Relaxed structures: P4/nmm BiOF(001) on C2/c BiVO4(010)

2 cells of BiOF(001) on 1 of BiVO4(010), with [1-10] along [001]; the film is strained by −2.9% and −3.1% in the plane and +3.5% along its normal. The learned potential PET-MAD placed the film on the substrate, for up to three pairs of terminations. DFT then relaxed up to 6 Å on each side of the interface, with the rest of the substrate held and the rest of the film rigid, and the same atoms of each slab alone.

The interface (20 Bi, 12 F, 44 O and 8 V atoms), relaxed in r2SCAN+rVV10:
84
Lattice="5.1104 0 0 0.0016 5.1177 0 0 0 56" pbc="T T F"
O 2.017 1.145 7.546
O 0.517 3.979 7.551
V 1.276 0.001 8.488
Bi 3.841 2.563 8.522
O 5.075 0.831 9.394
O 2.606 4.291 9.375
O 2.585 1.801 10.334
O 5.09 3.321 10.327
V 1.279 2.558 11.229
Bi 3.837 5.117 11.231
O 0.594 1.327 12.175
O 1.96 3.794 12.169
O 3.12 1.288 13.277
O 4.547 3.829 13.277
Bi 1.278 0 14.194
V 3.834 2.559 14.199
O 0 1.835 15.115
O 2.557 3.282 15.115
O 2.556 0.724 16.154
O 0.001 4.394 16.154
V 3.833 0 17.07
Bi 1.278 2.559 17.075
O 4.546 1.271 17.991
O 3.121 3.847 17.991
O 1.991 1.271 19.059
O 0.566 3.847 19.059
V 1.278 0 19.981
Bi 3.834 2.559 19.976
O 0.001 0.724 20.897
O 2.556 4.394 20.897
O 2.555 1.835 21.936
O 0.001 3.282 21.936
Bi 3.833 0 22.857
V 1.278 2.559 22.852
O 0.565 1.288 23.774
O 1.992 3.83 23.774
O 3.143 1.321 24.882
O 4.526 3.795 24.881
V 3.834 2.558 25.826
Bi 1.279 5.116 25.8
O 0.019 1.794 26.727
O 2.537 3.317 26.723
O 2.521 0.824 27.675
O 0.029 4.282 27.664
V 3.836 5.113 28.535
Bi 1.272 2.554 28.592
O 4.622 1.139 29.476
O 3.065 3.966 29.479
F 2.271 1.442 31.153
F 0.33 3.622 31.151
Bi 0.044 1.264 32.176
Bi 2.561 3.789 32.175
O 1.302 2.528 33.502
O 3.858 2.529 33.512
O 1.304 5.086 33.497
O 3.859 5.085 33.548
Bi 2.592 1.238 34.847
Bi 0.013 3.818 34.849
F 5.109 1.222 35.708
F 2.614 3.829 35.71
F 2.589 1.245 37.69
F 0.035 3.804 37.69
Bi 0.031 1.245 38.552
Bi 2.587 3.804 38.552
O 1.309 2.523 39.893
O 3.865 2.524 39.893
O 1.311 5.083 39.893
O 3.865 5.082 39.893
Bi 2.591 1.247 41.234
Bi 0.037 3.806 41.234
F 0.032 1.244 42.094
F 2.588 3.803 42.094
F 2.58 1.239 44.074
F 0.026 3.798 44.074
Bi 0.018 1.246 44.952
Bi 2.574 3.804 44.952
O 1.299 2.522 46.283
O 3.854 2.523 46.282
O 1.3 5.082 46.282
O 3.855 5.081 46.283
Bi 2.575 1.243 47.62
Bi 0.021 3.802 47.62
F 0.032 1.253 48.429
F 2.588 3.812 48.429

The strained slab of P4/nmm BiOF(001) alone (12 Bi, 12 F and 12 O atoms), relaxed in r2SCAN+rVV10:
36
Lattice="5.1104 0 0 0.0016 5.1177 0 0 0 30.24" pbc="T T F"
F 2.566 1.265 6.612
F 0.066 3.775 6.613
Bi 0.041 1.244 7.407
Bi 2.584 3.791 7.407
O 1.313 2.518 8.74
O 3.869 2.518 8.739
O 1.314 5.077 8.738
O 3.869 5.077 8.737
Bi 2.594 1.234 10.071
Bi 0.032 3.801 10.071
F 0.029 1.23 10.927
F 2.603 3.805 10.927
F 2.602 1.239 12.921
F 0.047 3.797 12.921
Bi 0.043 1.238 13.783
Bi 2.599 3.797 13.783
O 1.322 2.517 15.124
O 3.878 2.518 15.124
O 1.323 5.077 15.124
O 3.878 5.076 15.124
Bi 2.604 1.24 16.466
Bi 0.049 3.799 16.466
F 0.045 1.238 17.325
F 2.601 3.797 17.325
F 2.593 1.233 19.305
F 0.039 3.792 19.305
Bi 0.031 1.239 20.184
Bi 2.587 3.798 20.184
O 1.311 2.516 21.515
O 3.867 2.516 21.513
O 1.312 5.075 21.513
O 3.867 5.074 21.515
Bi 2.588 1.236 22.852
Bi 0.033 3.795 22.852
F 0.044 1.246 23.66
F 2.6 3.805 23.66

The interface (20 Bi, 12 F, 44 O and 8 V atoms), relaxed in r2SCAN+rVV10:
84
Lattice="5.1104 0 0 0.0016 5.1177 0 0 0 56" pbc="T T F"
O 2.406 1.825 7.539
O 0.123 3.327 7.569
V 1.275 2.559 8.495
Bi 3.843 5.098 8.526
O 0.452 1.229 9.381
O 2.111 3.873 9.392
O 3.075 1.259 10.337
O 4.592 3.86 10.338
Bi 1.28 0.001 11.241
V 3.83 2.558 11.237
O 5.068 1.871 12.177
O 2.597 3.245 12.182
O 2.556 0.724 13.269
O 0.001 4.394 13.269
V 3.833 0 14.185
Bi 1.278 2.559 14.19
O 4.546 1.271 15.107
O 3.121 3.847 15.107
O 1.991 1.271 16.175
O 0.566 3.847 16.175
V 1.278 0 17.096
Bi 3.834 2.559 17.091
O 0.001 0.724 18.012
O 2.556 4.394 18.012
O 2.555 1.835 19.051
O 0.001 3.282 19.051
Bi 3.833 0 19.972
V 1.278 2.559 19.967
O 0.565 1.288 20.889
O 1.992 3.83 20.889
O 3.12 1.288 21.957
O 4.547 3.829 21.957
Bi 1.278 0 22.874
V 3.834 2.559 22.879
O 0 1.835 23.795
O 2.557 3.282 23.795
O 2.593 0.698 24.886
O 5.072 4.424 24.884
V 3.833 0.002 25.829
Bi 1.279 2.561 25.805
O 4.592 1.295 26.729
O 3.074 3.828 26.73
O 2.104 1.312 27.679
O 0.45 3.811 27.679
V 1.277 0.002 28.544
Bi 3.832 2.563 28.601
O 0.132 0.78 29.488
O 2.424 4.336 29.486
F 4.93 3.526 31.15
F 2.748 1.587 31.153
Bi 5.099 1.299 32.181
Bi 2.578 3.817 32.181
O 1.283 2.558 33.504
O 3.839 2.558 33.51
O 3.839 5.117 33.517
O 1.286 5.117 33.554
Bi 2.549 1.267 34.855
Bi 0.016 3.852 34.855
F 0.029 1.248 35.716
F 2.542 3.868 35.716
F 2.566 1.279 37.699
F 0.011 3.838 37.699
Bi 0.008 1.279 38.561
Bi 2.564 3.838 38.561
O 1.286 0 39.902
O 1.286 2.558 39.902
O 3.842 2.558 39.902
O 3.842 5.116 39.902
Bi 2.568 1.281 41.244
Bi 0.014 3.84 41.244
F 0.009 1.278 42.103
F 2.565 3.837 42.103
F 2.557 1.274 44.083
F 0.003 3.832 44.083
Bi 5.106 1.28 44.962
Bi 2.551 3.839 44.962
O 1.276 2.556 46.293
O 3.831 2.557 46.291
O 1.277 5.116 46.291
O 3.832 5.115 46.293
Bi 2.552 1.277 47.63
Bi 5.108 3.836 47.63
F 0.009 1.287 48.438
F 2.565 3.846 48.438
